Relaxed structures from a DFT study of a Si vacancy near the interface of SiO2 on the polar faces of 4H-SiC

They can include metastable forms and reference structures, such as a clean host or a free molecule. Learned potentials proposed many of the starting structures, and made any amorphous part.

A periodic cell (C182H16O126Si239), relaxed in HSE06:
563
Lattice="10.6704 11.089 0 -11.524 11.089 0 -0.8096 0.6209 25.9901" pbc="T T T"
C 4.031 4.61 0.509
C 3.61 15.719 0.528
C 3.147 7.611 0.632
C 0.951 5.282 0.741
C 6.117 6.841 0.694
C -4.963 6.855 0.73
C -2.839 9.021 0.718
C 8.246 9.011 0.727
C -3.574 12.123 0.745
C -6.611 12.705 0.665
C 4.497 12.714 0.667
C 2.71 18.708 0.669
C 1.858 2.35 0.799
C -1.102 3.029 0.832
C -1.93 6.054 0.823
C 0.167 8.277 0.818
C -5.811 9.805 0.803
C 5.298 9.808 0.808
C -8.805 10.543 0.804
C 2.309 10.551 0.776
C -0.683 11.191 0.782
C 10.395 11.164 0.831
C 7.522 12.121 0.767
C 1.448 13.461 0.779
C -1.52 14.125 0.805
C -4.513 14.96 0.783
C 6.588 14.97 0.803
C 0.515 16.386 0.777
C -2.367 17.142 0.821
C -0.275 19.357 0.869
Si 2.732 5.837 1.18
Si -7.922 13.964 1.249
Si 2.298 16.935 1.208
Si 4.854 8.073 1.334
Si -4.08 10.315 1.288
Si 7.028 10.316 1.31
Si 3.188 13.979 1.252
Si -5.817 16.196 1.289
Si 5.29 16.21 1.316
Si -3.712 18.385 1.34
Si 0.588 3.562 1.413
Si -2.377 4.307 1.415
Si -3.261 7.312 1.366
Si -6.245 8.078 1.359
Si 1.88 8.808 1.354
Si -1.13 9.489 1.39
Si -7.084 11.028 1.387
Si 4.026 11.035 1.379
Si -10.094 11.721 1.437
Si 1.023 11.74 1.396
Si -4.946 13.247 1.361
Si 6.156 13.255 1.375
Si 0.165 14.654 1.409
Si -2.805 15.388 1.393
Si 1.433 19.898 1.399
Si -1.582 20.547 1.448
Si -0.242 6.572 1.45
Si -1.904 12.44 1.512
Si 9.186 12.43 1.549
Si -0.701 17.664 1.507
C 2.735 5.831 3.13
C -3.238 7.312 3.248
C -6.247 8.068 3.24
C 4.85 8.063 3.214
C 1.893 8.797 3.239
C -4.079 10.301 3.204
C 7.043 10.305 3.233
C -4.948 13.222 3.244
C -7.929 13.965 3.175
C 3.183 13.981 3.177
C -5.831 16.171 3.186
C 5.281 16.196 3.214
C 2.291 16.929 3.154
C -3.729 18.368 3.195
C 0.605 3.599 3.286
C -2.375 4.347 3.285
C -0.234 6.564 3.302
C -1.109 9.512 3.27
C -7.084 11.022 3.262
C 4.034 11.03 3.256
C -10.091 11.722 3.316
C 1.037 11.746 3.273
C -1.931 12.461 3.345
C 6.159 13.234 3.257
C 0.179 14.682 3.282
C -2.806 15.42 3.26
C 1.431 19.891 3.294
C -1.575 20.541 3.347
C 9.162 12.45 3.385
C -0.717 17.654 3.38
Si 2.329 4.117 3.831
Si 4.434 6.33 3.818
Si -4.526 8.564 3.847
Si 6.56 8.562 3.822
Si -6.237 14.454 3.844
Si 1.9 15.205 3.837
Si -4.122 16.645 3.824
Si 3.997 17.425 3.842
Si -0.664 4.838 3.906
Si -3.675 5.588 3.868
Si 1.487 7.065 3.856
Si -1.529 7.797 3.897
Si -7.526 9.3 3.89
Si 3.594 9.301 3.867
Si 0.609 10.017 3.887
Si -2.384 10.738 3.908
Si -5.371 11.503 3.872
Si 5.748 11.509 3.878
Si -8.365 12.248 3.877
Si 2.755 12.26 3.867
Si -0.224 12.968 3.933
Si -3.241 13.702 3.893
Si 7.863 13.71 3.913
Si 4.873 14.469 3.858
Si -1.102 15.903 3.912
Si 1.027 18.153 3.89
Si 0.197 1.891 3.953
Si 8.749 10.713 3.986
Si -2.104 18.835 4.011
Si 0.112 21.086 3.97
C 2.346 4.13 5.739
C 4.461 6.343 5.719
C 1.495 7.072 5.749
C -4.531 8.564 5.744
C 6.609 8.566 5.711
C -6.213 14.465 5.741
C 1.916 15.207 5.745
C -4.067 16.664 5.708
C 4.016 17.43 5.741
C 0.205 1.917 5.819
C -0.656 4.854 5.781
C -3.66 5.592 5.756
C -1.521 7.806 5.777
C -7.548 9.312 5.778
C 3.617 9.301 5.758
C 0.623 10.02 5.779
C -2.38 10.744 5.785
C -5.367 11.496 5.761
C 5.795 11.492 5.764
C -8.353 12.257 5.774
C 2.774 12.253 5.766
C -0.22 12.965 5.803
C -3.232 13.703 5.77
C 7.876 13.712 5.788
C 4.888 14.464 5.755
C -1.083 15.89 5.779
C 1.056 18.161 5.772
C 8.9 10.67 5.901
C 0.005 21.124 5.899
Si -3.557 18.421 6.18
Si -5.783 16.202 6.343
Si -1.494 1.401 6.417
Si 0.645 3.643 6.391
Si -2.368 4.361 6.382
Si 2.771 5.847 6.379
Si -0.217 6.582 6.374
Si -3.244 7.328 6.367
Si -6.244 8.07 6.38
Si 4.905 8.066 6.357
Si 1.916 8.795 6.389
Si -1.087 9.527 6.402
Si -4.091 10.273 6.401
Si 7.085 10.252 6.409
Si -7.075 11.025 6.401
Si 4.066 11.017 6.391
Si 1.067 11.744 6.407
Si -10.058 11.774 6.434
Si -1.945 12.472 6.387
Si -4.943 13.218 6.376
Si 6.168 13.223 6.387
Si -7.912 13.983 6.39
Si 3.191 13.976 6.394
Si 0.221 14.694 6.391
Si -2.8 15.431 6.365
Si 5.299 16.198 6.368
Si 2.33 16.927 6.398
Si -0.613 17.596 6.411
Si 1.407 19.898 6.421
C -1.403 21.038 6.579
C -3.579 18.449 8.112
C -1.476 20.705 8.097
C -5.367 5.116 8.248
C -0.204 6.591 8.247
C -3.235 7.34 8.24
C 4.91 8.072 8.245
C -2.784 15.448 8.238
C -5.774 16.213 8.222
C -1.51 1.418 8.274
C 0.656 3.646 8.265
C -2.36 4.369 8.256
C 2.773 5.852 8.274
C -6.213 8.07 8.27
C -9.182 8.808 8.29
C 1.922 8.8 8.277
C -1.079 9.538 8.284
C -4.081 10.283 8.29
C 7.029 10.29 8.282
C -7.058 11.029 8.292
C 4.05 11.024 8.284
C -10.028 11.787 8.309
C 1.063 11.759 8.294
C -1.941 12.48 8.257
C -4.937 13.218 8.256
C 6.162 13.222 8.265
C -7.896 13.989 8.286
C 3.194 13.976 8.29
C 0.228 14.716 8.263
C 2.342 16.932 8.287
C -0.612 17.67 8.264
Si -1.929 6.126 8.826
Si -1.475 14.195 8.844
Si -4.52 14.951 8.822
Si 6.572 14.954 8.839
Si -2.341 17.213 8.789
Si -5.308 17.941 8.82
Si -0.233 19.424 8.843
Si -3.176 20.161 8.813
Si -1.046 3.127 8.858
Si 1.066 5.361 8.911
Si -4.931 6.838 8.89
Si -7.906 7.569 8.921
Si 3.211 7.572 8.906
Si 0.21 8.308 8.9
Si -2.796 9.051 8.904
Si -5.786 9.79 8.925
Si 5.328 9.789 8.91
Si -8.758 10.537 8.921
Si 2.346 10.525 8.913
Si -11.743 11.302 8.902
Si -0.655 11.269 8.907
Si -3.644 12.01 8.914
Si 7.46 12.019 8.915
Si -6.633 12.749 8.94
Si 4.466 12.744 8.942
Si -9.598 13.514 8.932
Si 1.493 13.49 8.928
Si -7.47 15.714 8.908
Si 3.616 15.699 8.922
Si 0.644 16.433 8.919
C -2.354 17.215 10.637
C -1.032 3.109 10.713
C -1.926 6.132 10.671
C -1.461 14.186 10.701
C -4.53 14.942 10.67
C 6.565 14.945 10.686
C -5.325 17.935 10.732
C -0.237 19.409 10.744
C -3.193 20.149 10.73
C 1.065 5.356 10.817
C -4.926 6.838 10.784
C -7.9 7.574 10.821
C 3.211 7.576 10.808
C 0.206 8.303 10.787
C -2.794 9.052 10.796
C -5.782 9.791 10.826
C 5.326 9.793 10.81
C -8.76 10.537 10.803
C 2.341 10.53 10.799
C -11.753 11.29 10.79
C -0.658 11.28 10.796
C -3.638 12.018 10.821
C 7.463 12.024 10.819
C -9.602 13.516 10.832
C 1.491 13.503 10.83
C -7.468 15.712 10.811
C 3.62 15.702 10.825
C 0.637 16.434 10.82
C -6.635 12.748 10.865
C 4.463 12.745 10.867
Si -2.357 4.366 11.092
Si -2.781 15.452 11.071
Si -3.617 18.405 11.345
Si -1.499 1.439 11.448
Si -5.318 5.1 11.389
Si 2.78 5.855 11.444
Si -0.248 6.571 11.394
Si -3.209 7.307 11.386
Si 4.924 8.067 11.436
Si -9.2 8.81 11.399
Si 1.911 8.806 11.41
Si -1.075 9.549 11.391
Si -4.07 10.287 11.437
Si 7.042 10.286 11.407
Si -10.041 11.78 11.403
Si 1.056 11.769 11.405
Si -1.928 12.521 11.449
Si -4.908 13.262 11.442
Si 6.188 13.261 11.448
Si -5.732 16.199 11.361
Si -0.678 17.665 11.362
Si -1.498 20.648 11.373
Si 0.615 3.636 11.457
Si -6.192 8.068 11.463
Si -7.067 11.008 11.479
Si 4.036 11.003 11.474
Si -7.908 14.005 11.496
Si 3.183 13.995 11.501
Si 0.185 14.715 11.454
Si 2.346 16.937 11.454
C -2.351 4.348 12.814
C -2.774 15.437 12.793
C -5.692 16.185 13.243
C -3.609 18.373 13.242
C -1.499 20.657 13.241
C -5.272 5.088 13.267
C 2.796 5.868 13.347
C -0.277 6.54 13.292
C -3.19 7.276 13.279
C -9.218 8.803 13.275
C 1.889 8.802 13.283
C -1.073 9.565 13.259
C -4.071 10.288 13.324
C 7.035 10.284 13.3
C -10.04 11.779 13.257
C 1.058 11.772 13.26
C -0.704 17.633 13.264
C -1.506 1.462 13.421
C 0.572 3.636 13.406
C -6.173 8.062 13.402
C 4.934 8.06 13.38
C -7.071 10.989 13.399
C 4.031 10.984 13.396
C -1.934 12.55 13.423
C -4.893 13.278 13.371
C 6.203 13.274 13.377
C 0.144 14.721 13.404
C 2.365 16.954 13.356
C -7.93 14.023 13.455
C 3.163 14.015 13.461
Si -0.896 4.801 13.841
Si -3.452 5.444 13.789
Si -1.494 7.821 13.839
Si -1.321 15.895 13.822
Si -3.874 16.541 13.762
Si -1.918 18.913 13.816
Si -2.733 2.889 13.869
Si -6.536 6.305 13.918
Si 4.568 6.308 13.903
Si 1.431 7.079 13.885
Si 6.678 8.533 13.929
Si -10.473 10.056 13.867
Si 0.627 10.05 13.876
Si -2.361 10.782 13.924
Si 8.739 10.781 13.911
Si -3.158 13.984 13.858
Si -6.162 14.519 13.944
Si 0.997 18.168 13.877
Si 0.232 1.883 13.986
Si 2.256 4.207 14.033
Si -4.427 8.534 13.955
Si -7.54 9.222 14.023
Si 3.568 9.218 14.02
Si -5.348 11.53 13.959
Si 5.756 11.522 13.952
Si -8.355 12.247 13.956
Si 2.743 12.239 13.958
Si -0.195 12.968 13.988
Si 4.929 14.51 13.957
Si 1.825 15.292 14.037
C -2.369 4.414 15.129
C -2.796 15.518 15.109
H 1.273 7.15 15.332
H 0.825 18.236 15.324
O -1.977 19.035 15.446
O -6.299 6.169 15.546
O 4.804 6.172 15.532
O -1.551 7.949 15.469
O -10.425 10.221 15.512
O 0.678 10.214 15.52
O 8.742 10.512 15.539
O 0.428 1.663 15.646
O 1.996 4.494 15.647
O -4.099 8.568 15.584
O 7.002 8.56 15.56
O -7.78 8.941 15.639
O 3.34 8.937 15.638
O -2.355 10.517 15.553
O -5.458 11.547 15.574
O 5.655 11.534 15.57
O -8.571 12.125 15.585
O 2.53 12.116 15.587
O 0.005 12.747 15.647
O -5.996 14.735 15.572
O 5.091 14.725 15.587
O 1.564 15.576 15.653
Si -2.603 9.007 16.118
Si -3.029 20.089 16.1
H -2.386 4.452 16.214
Si -9.995 11.637 16.207
Si 1.105 11.633 16.212
H -2.813 15.562 16.195
Si -6.333 16.015 16.503
Si 4.759 16.009 16.512
H -0.706 1.766 17.09
Si 2.404 5.141 17.083
O 2.446 6.755 17.078
Si -8.033 8.251 17.1
Si 3.076 8.251 17.1
Si -5.309 11.845 17.139
Si 5.791 11.841 17.136
H -1.131 12.85 17.091
Si 1.971 16.228 17.087
O 2.011 17.843 17.075
O -4.079 12.869 17.325
O 7.019 12.866 17.33
O -7.64 15.666 17.385
O 3.451 15.666 17.395
O -4.831 5.284 17.649
O -5.253 16.375 17.642
O -2.343 8.944 17.684
O -6.643 12.555 17.738
O 4.455 12.554 17.73
O -2.77 20.026 17.667
O -6.579 8.201 17.789
O 4.527 8.195 17.795
O -9.879 11.494 17.808
O 1.217 11.492 17.813
O -1.086 1.549 17.95
O -5.036 10.411 17.851
O 6.06 10.41 17.855
O -1.514 12.63 17.949
O -9.035 9.096 18.05
O 2.073 9.1 18.046
O 1.511 4.595 18.316
O 1.081 15.686 18.325
Si -2.922 13.246 18.386
Si 8.175 13.249 18.389
O -2.391 3.783 18.508
O -2.811 14.867 18.507
Si -5.527 9.076 18.629
Si 5.575 9.075 18.635
O -2.154 6.481 18.715
O -2.58 17.565 18.695
Si -2.716 7.989 18.927
Si -9.625 10.322 18.927
Si 1.473 10.317 18.93
Si -3.135 19.074 18.916
O -4.327 8.072 19.022
O -4.744 19.166 19.029
Si -6.978 13.313 19.134
Si 4.119 13.308 19.129
Si -5.23 5.04 19.241
Si -5.652 16.133 19.235
O -8.538 13.703 19.269
O 2.56 13.701 19.27
O -6.048 14.581 19.401
O 5.049 14.575 19.401
Si -2.414 5.073 19.487
Si -2.834 16.163 19.478
Si 1.878 3.718 19.642
Si 1.455 14.806 19.648
H -6.282 5.935 19.713
O 0.07 10.015 19.662
H -6.701 17.031 19.707
O -0.357 21.118 19.662
O -3.358 12.551 19.782
O 7.747 12.559 19.789
O -6.227 9.567 19.984
O 4.871 9.561 19.991
O -3.89 5.232 20.129
O -8.582 10.66 20.141
O 2.513 10.655 20.146
O -4.31 16.321 20.121
O 0.521 3.015 20.176
O 0.098 14.104 20.183
O -2.47 19.678 20.241
O -2.066 8.604 20.255
O -6.57 12.262 20.281
O 4.529 12.254 20.271
O -1.745 15.944 20.643
O -1.331 4.839 20.654
Si -7.039 10.772 20.661
Si 4.058 10.769 20.663
Si -1.016 9.689 20.814
Si -1.437 20.772 20.812
O 2.425 4.663 20.868
O 2.003 15.75 20.877
Si -0.519 3.589 21.29
O -1.854 10.98 21.311
O 9.232 10.963 21.31
Si 8.245 12.247 21.287
Si -2.857 12.255 21.282
Si -0.946 14.689 21.287
O -1.544 2.443 21.75
O -1.987 13.551 21.732
O 1.033 6.691 21.764
O 0.624 17.786 21.775
O -0.267 8.999 22.075
O -0.679 20.092 22.073
Si 1.643 5.242 22.171
O -6.584 10.685 22.214
O 4.511 10.693 22.216
O -4.181 12.03 22.212
O 6.92 12.026 22.214
Si 1.223 16.333 22.18
O 0.41 4.207 22.483
O -0.018 15.303 22.485
Si 0.171 7.621 22.767
Si -0.241 18.719 22.775
Si -5.481 11.527 23.068
Si 5.619 11.53 23.07
O -1.141 6.767 23.23
O -1.554 17.868 23.236
O 2.519 5.493 23.506
O 2.094 16.579 23.521
O 4.795 12.662 23.849
O -6.32 12.644 23.853
O 1.119 7.912 24.052
O -2.696 15.548 24.144
O 0.701 19.007 24.065
O -2.276 4.435 24.151
O -7.441 14.768 24.239
O -6.039 5.988 24.342
O -7.191 8.172 24.316
O -4.445 8.24 24.318
O 3.905 8.165 24.269
O -4.94 10.646 24.296
O 6.151 10.645 24.3
O -1.778 13.11 24.338
O 3.673 14.785 24.256
O -6.472 17.063 24.319
O -4.877 19.327 24.309
O -1.347 2.005 24.383
O -8.732 10.109 24.382
O 2.366 10.105 24.353
O -2.398 10.367 24.366
O -11.122 11.218 24.394
O -0.01 11.243 24.358
O -8.925 12.653 24.405
O 2.198 12.659 24.389
O -2.832 21.446 24.381
Si -1.521 5.857 24.502
Si -1.942 16.967 24.511
Si -7.869 16.245 24.613
Si 3.234 16.259 24.631
Si 5.285 7.498 24.825
Si 2.416 8.55 24.774
Si -8.684 8.556 24.807
Si -7.468 13.274 24.77
Si 3.647 13.286 24.771
Si -5.802 7.509 24.855
Si -3.798 9.668 24.855
Si 7.289 9.662 24.862
Si 1.49 11.314 24.925
Si -1.476 11.62 24.911
Si -9.622 11.307 24.953
Si 9.609 11.598 24.952
Si -2.311 3.1 25.099
Si -2.733 14.2 25.074
O -0.115 5.646 25.321
O -2.558 6.747 25.381
O -4.084 13.22 25.361
O 7.009 13.213 25.383
O -0.547 16.774 25.351
O -2.98 17.859 25.383
H 0.957 2.962 25.696
H -0.662 8.853 25.714
H -6.653 10.436 25.701
H 4.481 10.452 25.705
H 0.557 14.092 25.675
H -5.291 15.563 25.679
H 5.81 15.58 25.699
H -1.114 19.925 25.765
